Relaxed structures from a DFT study of SiC adsorbed on Si-terminated MnP-type RhSi(011) (axes b < a < c)

They can include metastable forms and reference structures, such as a clean host or a free molecule. Learned potentials proposed many of the starting structures, and made any amorphous part.

A slab (CRh48Si49), relaxed in rev-vdW-DF2 with the first 48 atoms held:
98
Lattice="13.2151 0 0 -5.5688 11.9845 0 0 0 22.5" pbc="T T F"
Si 12.645 1.027 6
Si 5.431 1.414 6
Si 7.949 4.023 6
Si 0.735 4.41 6
Si 3.253 7.019 6
Si 9.255 7.406 6
Si -1.443 10.016 6
Si 4.559 10.403 6
Rh 10.353 0.718 6.726
Rh 1.421 2.201 6.726
Rh 5.657 3.714 6.726
Rh 9.94 5.197 6.726
Rh 0.961 6.71 6.726
Rh 5.244 8.194 6.726
Rh -3.735 9.707 6.726
Rh 0.548 11.19 6.726
Rh 3.475 0.243 6.992
Rh 7.711 1.756 6.992
Rh -1.221 3.239 6.992
Rh 3.015 4.752 6.992
Rh 7.298 6.235 6.992
Rh -1.681 7.748 6.992
Rh 2.602 9.231 6.992
Rh 6.838 10.744 6.992
Si 3.701 2.543 7.718
Si 9.702 2.93 7.718
Si -0.995 5.539 7.718
Si 5.006 5.926 7.718
Si 7.524 8.535 7.718
Si 0.31 8.922 7.718
Si 2.828 11.531 7.718
Si -4.386 11.918 7.718
Si 0.161 2.173 8.795
Si 6.162 2.559 8.795
Si 8.68 5.169 8.795
Si 1.466 5.556 8.795
Si 3.984 8.165 8.795
Si -3.23 8.552 8.795
Si -0.712 11.161 8.795
Si 5.289 11.548 8.795
Rh 6.848 0.35 9.521
Rh 11.084 1.863 9.521
Rh 2.152 3.346 9.521
Rh 6.388 4.859 9.521
Rh -2.544 6.343 9.521
Rh 1.692 7.856 9.521
Rh 5.975 9.339 9.521
Rh -3.004 10.852 9.521
Rh 4.217 1.389 9.745
Rh 8.443 2.918 9.745
Rh -0.47 4.39 9.733
Rh 3.749 5.911 9.73
Rh -0.952 8.91 9.733
Rh 3.341 10.375 9.74
Rh 7.572 11.909 9.731
Rh 8.05 7.399 9.755
Si 9.118 0.699 10.479
Si 1.927 1.084 10.505
Si 4.431 3.7 10.476
Si 10.452 4.077 10.47
Si -0.243 6.702 10.476
Si 5.752 7.071 10.49
Si 8.239 9.702 10.487
Si 1.05 10.072 10.511
Si -2.398 9.818 11.534
Si 2.296 6.774 11.635
Si 5.602 0.403 11.671
Si 11.701 0.76 11.663
Si 0.921 3.435 11.658
Si 7.007 3.776 11.665
Si 9.429 6.439 11.664
Si 4.722 9.43 11.661
Rh -1.389 3.134 12.244
Rh 3.308 0.168 12.312
Rh 7.688 1.542 12.265
Rh 3.011 4.569 12.256
Rh 7.137 6.157 12.29
Rh -1.71 7.543 12.275
Rh 2.405 9.111 12.278
Rh 6.835 10.532 12.264
Rh 0.709 1.163 12.522
Rh 5.014 2.622 12.484
Rh 9.237 4.151 12.492
Rh 0.327 5.625 12.467
Rh 4.528 7.15 12.504
Rh 4.122 11.599 12.492
Rh 8.888 8.63 12.552
Rh -0.227 10.076 12.573
Si 9.923 1.921 13.033
Si 5.237 4.928 13.032
Si -1.959 5.289 13.044
Si 2.712 2.344 13.063
Si 6.54 8.326 13.063
Si -4.167 10.956 13.09
Si 1.803 11.283 13.081
Si 0.737 7.811 13.398
C -0.805 8.482 14.037
Si -2.356 9.378 14.164

A slab (CRh48Si49), relaxed in rev-vdW-DF2 with the first 48 atoms held:
98
Lattice="13.2151 0 0 -5.5688 11.9845 0 0 0 22.5" pbc="T T F"
Si 12.645 1.027 6
Si 5.431 1.414 6
Si 7.949 4.023 6
Si 0.735 4.41 6
Si 3.253 7.019 6
Si 9.255 7.406 6
Si -1.443 10.016 6
Si 4.559 10.403 6
Rh 10.353 0.718 6.726
Rh 1.421 2.201 6.726
Rh 5.657 3.714 6.726
Rh 9.94 5.197 6.726
Rh 0.961 6.71 6.726
Rh 5.244 8.194 6.726
Rh -3.735 9.707 6.726
Rh 0.548 11.19 6.726
Rh 3.475 0.243 6.992
Rh 7.711 1.756 6.992
Rh -1.221 3.239 6.992
Rh 3.015 4.752 6.992
Rh 7.298 6.235 6.992
Rh -1.681 7.748 6.992
Rh 2.602 9.231 6.992
Rh 6.838 10.744 6.992
Si 3.701 2.543 7.718
Si 9.702 2.93 7.718
Si -0.995 5.539 7.718
Si 5.006 5.926 7.718
Si 7.524 8.535 7.718
Si 0.31 8.922 7.718
Si 2.828 11.531 7.718
Si -4.386 11.918 7.718
Si 0.161 2.173 8.795
Si 6.162 2.559 8.795
Si 8.68 5.169 8.795
Si 1.466 5.556 8.795
Si 3.984 8.165 8.795
Si -3.23 8.552 8.795
Si -0.712 11.161 8.795
Si 5.289 11.548 8.795
Rh 6.848 0.35 9.521
Rh 11.084 1.863 9.521
Rh 2.152 3.346 9.521
Rh 6.388 4.859 9.521
Rh -2.544 6.343 9.521
Rh 1.692 7.856 9.521
Rh 5.975 9.339 9.521
Rh -3.004 10.852 9.521
Rh 4.229 1.398 9.723
Rh 8.441 2.927 9.73
Rh 3.746 5.918 9.735
Rh 8.043 7.391 9.734
Rh -0.946 8.905 9.735
Rh -0.481 4.386 9.76
Rh 3.371 10.423 9.771
Rh 7.573 11.902 9.774
Si 1.946 1.084 10.443
Si 9.108 0.75 10.524
Si 4.419 3.709 10.478
Si 10.457 4.058 10.517
Si -0.266 6.697 10.489
Si 5.747 7.084 10.485
Si 8.262 9.687 10.483
Si 1.063 10.076 10.483
Si 5.625 0.461 11.649
Si 11.684 0.829 11.6
Si 6.993 3.807 11.623
Si 9.45 6.485 11.65
Si -2.349 9.764 11.631
Si 0.899 3.469 11.681
Si 2.316 6.802 11.669
Si 4.766 9.46 11.662
Rh 3.327 0.174 12.22
Rh 7.678 1.593 12.282
Rh -1.377 3.111 12.337
Rh 3.007 4.586 12.27
Rh 7.138 6.184 12.259
Rh -1.678 7.57 12.278
Rh 2.457 9.181 12.284
Rh 6.821 10.608 12.393
Rh 5.006 2.648 12.493
Rh 9.208 4.22 12.491
Rh 0.309 5.639 12.514
Rh 4.544 7.177 12.513
Rh 8.832 8.648 12.517
Rh -0.143 10.167 12.507
Rh 4.178 11.625 12.504
Rh 0.736 1.135 12.556
Si 2.721 2.351 13.034
Si 5.243 4.954 13.028
Si 0.557 7.949 13.04
Si -4.04 10.903 13.038
Si -1.988 5.321 13.09
Si 6.54 8.328 13.086
Si 1.858 11.349 13.077
C 10.892 1.252 13.49
Si 9.422 2.249 13.657
Si 12.296 0.316 14.186

A slab (CRh48Si49), relaxed in rev-vdW-DF2 with the first 48 atoms held:
98
Lattice="13.2151 0 0 -5.5688 11.9845 0 0 0 22.5" pbc="T T F"
Si 12.645 1.027 6
Si 5.431 1.414 6
Si 7.949 4.023 6
Si 0.735 4.41 6
Si 3.253 7.019 6
Si 9.255 7.406 6
Si -1.443 10.016 6
Si 4.559 10.403 6
Rh 10.353 0.718 6.726
Rh 1.421 2.201 6.726
Rh 5.657 3.714 6.726
Rh 9.94 5.197 6.726
Rh 0.961 6.71 6.726
Rh 5.244 8.194 6.726
Rh -3.735 9.707 6.726
Rh 0.548 11.19 6.726
Rh 3.475 0.243 6.992
Rh 7.711 1.756 6.992
Rh -1.221 3.239 6.992
Rh 3.015 4.752 6.992
Rh 7.298 6.235 6.992
Rh -1.681 7.748 6.992
Rh 2.602 9.231 6.992
Rh 6.838 10.744 6.992
Si 3.701 2.543 7.718
Si 9.702 2.93 7.718
Si -0.995 5.539 7.718
Si 5.006 5.926 7.718
Si 7.524 8.535 7.718
Si 0.31 8.922 7.718
Si 2.828 11.531 7.718
Si -4.386 11.918 7.718
Si 0.161 2.173 8.795
Si 6.162 2.559 8.795
Si 8.68 5.169 8.795
Si 1.466 5.556 8.795
Si 3.984 8.165 8.795
Si -3.23 8.552 8.795
Si -0.712 11.161 8.795
Si 5.289 11.548 8.795
Rh 6.848 0.35 9.521
Rh 11.084 1.863 9.521
Rh 2.152 3.346 9.521
Rh 6.388 4.859 9.521
Rh -2.544 6.343 9.521
Rh 1.692 7.856 9.521
Rh 5.975 9.339 9.521
Rh -3.004 10.852 9.521
Rh 4.216 1.398 9.736
Rh 8.437 2.918 9.728
Rh -0.47 4.389 9.728
Rh 3.745 5.913 9.745
Rh 8.043 7.388 9.731
Rh -0.955 8.903 9.738
Rh 3.348 10.382 9.742
Rh 7.569 11.896 9.731
Si 9.123 0.706 10.463
Si 1.907 1.078 10.504
Si 4.434 3.702 10.488
Si 10.433 4.111 10.464
Si -0.272 6.703 10.498
Si 5.754 7.075 10.475
Si 8.254 9.691 10.489
Si 1.05 10.061 10.477
Si 11.716 0.76 11.638
Si 0.961 3.454 11.585
Si 5.584 0.433 11.656
Si 7.009 3.782 11.657
Si 9.449 6.428 11.652
Si 2.265 6.744 11.668
Si 4.736 9.435 11.66
Si -2.398 9.755 11.662
Rh 7.689 1.55 12.231
Rh -1.399 3.085 12.219
Rh 3.272 0.164 12.258
Rh 3.03 4.558 12.29
Rh 7.145 6.152 12.257
Rh -1.713 7.521 12.281
Rh 2.42 9.119 12.258
Rh 6.847 10.571 12.283
Rh 5.033 2.622 12.499
Rh 9.245 4.161 12.477
Rh 0.284 5.567 12.519
Rh 4.529 7.143 12.482
Rh 8.834 8.616 12.507
Rh -0.176 10.126 12.491
Rh 4.137 11.613 12.482
Rh 0.705 1.238 12.695
Si 9.881 1.934 13.024
Si 5.256 4.939 13.047
Si 6.526 8.32 13.037
Si 1.824 11.302 13.031
Si 2.76 2.352 13.069
Si 0.517 7.89 13.075
Si -4.154 10.928 13.081
Si -2.119 5.428 13.403
C -0.781 4.323 13.943
Si -0.037 2.751 14.423

A slab (CRh48Si49), relaxed in rev-vdW-DF2 with the first 48 atoms held:
98
Lattice="13.2151 0 0 -5.5688 11.9845 0 0 0 22.5" pbc="T T F"
Si 12.645 1.027 6
Si 5.431 1.414 6
Si 7.949 4.023 6
Si 0.735 4.41 6
Si 3.253 7.019 6
Si 9.255 7.406 6
Si -1.443 10.016 6
Si 4.559 10.403 6
Rh 10.353 0.718 6.726
Rh 1.421 2.201 6.726
Rh 5.657 3.714 6.726
Rh 9.94 5.197 6.726
Rh 0.961 6.71 6.726
Rh 5.244 8.194 6.726
Rh -3.735 9.707 6.726
Rh 0.548 11.19 6.726
Rh 3.475 0.243 6.992
Rh 7.711 1.756 6.992
Rh -1.221 3.239 6.992
Rh 3.015 4.752 6.992
Rh 7.298 6.235 6.992
Rh -1.681 7.748 6.992
Rh 2.602 9.231 6.992
Rh 6.838 10.744 6.992
Si 3.701 2.543 7.718
Si 9.702 2.93 7.718
Si -0.995 5.539 7.718
Si 5.006 5.926 7.718
Si 7.524 8.535 7.718
Si 0.31 8.922 7.718
Si 2.828 11.531 7.718
Si -4.386 11.918 7.718
Si 0.161 2.173 8.795
Si 6.162 2.559 8.795
Si 8.68 5.169 8.795
Si 1.466 5.556 8.795
Si 3.984 8.165 8.795
Si -3.23 8.552 8.795
Si -0.712 11.161 8.795
Si 5.289 11.548 8.795
Rh 6.848 0.35 9.521
Rh 11.084 1.863 9.521
Rh 2.152 3.346 9.521
Rh 6.388 4.859 9.521
Rh -2.544 6.343 9.521
Rh 1.692 7.856 9.521
Rh 5.975 9.339 9.521
Rh -3.004 10.852 9.521
Rh 4.225 1.397 9.735
Rh -0.466 4.394 9.73
Rh 3.75 5.914 9.734
Rh 3.342 10.385 9.735
Rh 7.568 11.914 9.724
Rh 8.468 2.954 9.771
Rh 8.039 7.389 9.774
Rh -0.952 8.902 9.76
Si 8.246 9.712 10.442
Si 9.127 0.716 10.483
Si 1.938 1.076 10.478
Si 4.439 3.702 10.485
Si 10.493 4.081 10.524
Si -0.291 6.699 10.517
Si 5.74 7.08 10.483
Si 1.053 10.071 10.489
Si 11.699 0.8 11.649
Si 0.942 3.451 11.623
Si 9.479 6.449 11.6
Si 2.334 6.807 11.649
Si 4.712 9.473 11.631
Si 5.628 0.472 11.669
Si 7.007 3.813 11.662
Si -2.366 9.767 11.681
Rh 6.838 10.58 12.219
Rh 3.328 0.164 12.27
Rh 7.726 1.601 12.283
Rh -1.355 3.138 12.281
Rh 3.035 4.584 12.258
Rh -1.731 7.552 12.337
Rh 2.439 9.157 12.278
Rh 7.182 6.161 12.393
Rh 0.728 1.16 12.492
Rh 5.03 2.65 12.513
Rh 9.217 4.192 12.504
Rh 0.382 5.633 12.49
Rh 4.556 7.158 12.516
Rh -0.149 10.146 12.514
Rh 4.148 11.643 12.507
Rh 8.801 8.635 12.556
Si 2.719 2.347 13.028
Si 6.457 8.419 13.038
Si -4.148 10.947 13.033
Si 1.841 11.344 13.04
Si 9.945 1.972 13.076
Si 5.232 4.945 13.085
Si 0.53 7.928 13.09
C 10.198 5.909 13.488
Si -1.494 4.995 13.659
Si 8.758 6.788 14.185

A slab (CRh48Si49), relaxed in rev-vdW-DF2 with the first 48 atoms held:
98
Lattice="13.2151 0 0 -5.5688 11.9845 0 0 0 22.5" pbc="T T F"
Si 12.645 1.027 6
Si 5.431 1.414 6
Si 7.949 4.023 6
Si 0.735 4.41 6
Si 3.253 7.019 6
Si 9.255 7.406 6
Si -1.443 10.016 6
Si 4.559 10.403 6
Rh 10.353 0.718 6.726
Rh 1.421 2.201 6.726
Rh 5.657 3.714 6.726
Rh 9.94 5.197 6.726
Rh 0.961 6.71 6.726
Rh 5.244 8.194 6.726
Rh -3.735 9.707 6.726
Rh 0.548 11.19 6.726
Rh 3.475 0.243 6.992
Rh 7.711 1.756 6.992
Rh -1.221 3.239 6.992
Rh 3.015 4.752 6.992
Rh 7.298 6.235 6.992
Rh -1.681 7.748 6.992
Rh 2.602 9.231 6.992
Rh 6.838 10.744 6.992
Si 3.701 2.543 7.718
Si 9.702 2.93 7.718
Si -0.995 5.539 7.718
Si 5.006 5.926 7.718
Si 7.524 8.535 7.718
Si 0.31 8.922 7.718
Si 2.828 11.531 7.718
Si -4.386 11.918 7.718
Si 0.161 2.173 8.795
Si 6.162 2.559 8.795
Si 8.68 5.169 8.795
Si 1.466 5.556 8.795
Si 3.984 8.165 8.795
Si -3.23 8.552 8.795
Si -0.712 11.161 8.795
Si 5.289 11.548 8.795
Rh 6.848 0.35 9.521
Rh 11.084 1.863 9.521
Rh 2.152 3.346 9.521
Rh 6.388 4.859 9.521
Rh -2.544 6.343 9.521
Rh 1.692 7.856 9.521
Rh 5.975 9.339 9.521
Rh -3.004 10.852 9.521
Rh 8.445 2.921 9.744
Rh -0.47 4.4 9.735
Rh 3.735 5.908 9.741
Rh 8.057 7.394 9.685
Rh -0.952 8.91 9.747
Rh 3.356 10.385 9.735
Rh 4.229 1.419 9.76
Rh 7.567 11.885 9.755
Si 5.733 7.121 10.375
Si 9.131 0.707 10.483
Si 1.926 1.083 10.486
Si 4.413 3.712 10.547
Si 10.445 4.08 10.492
Si -0.269 6.704 10.502
Si 1.064 10.073 10.48
Si 8.243 9.668 10.566
Si 9.485 6.508 11.575
Si 5.621 0.493 11.678
Si 11.722 0.771 11.678
Si 0.944 3.478 11.673
Si 6.98 3.769 11.652
Si 2.315 6.78 11.674
Si 4.787 9.422 11.676
Si -2.406 9.78 11.68
Rh 7.16 6.097 12.002
Rh 3.323 0.179 12.284
Rh 7.727 1.59 12.282
Rh -1.387 3.174 12.254
Rh -1.68 7.593 12.318
Rh 2.464 9.154 12.258
Rh 3.045 4.585 12.359
Rh 4.568 7.092 12.401
Rh 6.835 10.534 12.36
Rh 0.723 1.168 12.508
Rh 0.318 5.646 12.527
Rh -0.151 10.164 12.489
Rh 4.157 11.621 12.495
Rh 5.059 2.682 12.595
Rh 9.222 4.214 12.568
Rh 8.797 8.559 12.69
Si 9.946 1.964 13.042
Si 1.85 11.332 13.031
Si 2.712 2.353 13.07
Si -1.985 5.354 13.067
Si 0.559 7.958 13.055
Si -4.142 10.927 13.082
Si 5.25 4.971 13.345
Si 6.482 8.247 13.273
C 6.291 6.398 13.995
Si 8.279 6.435 14.152
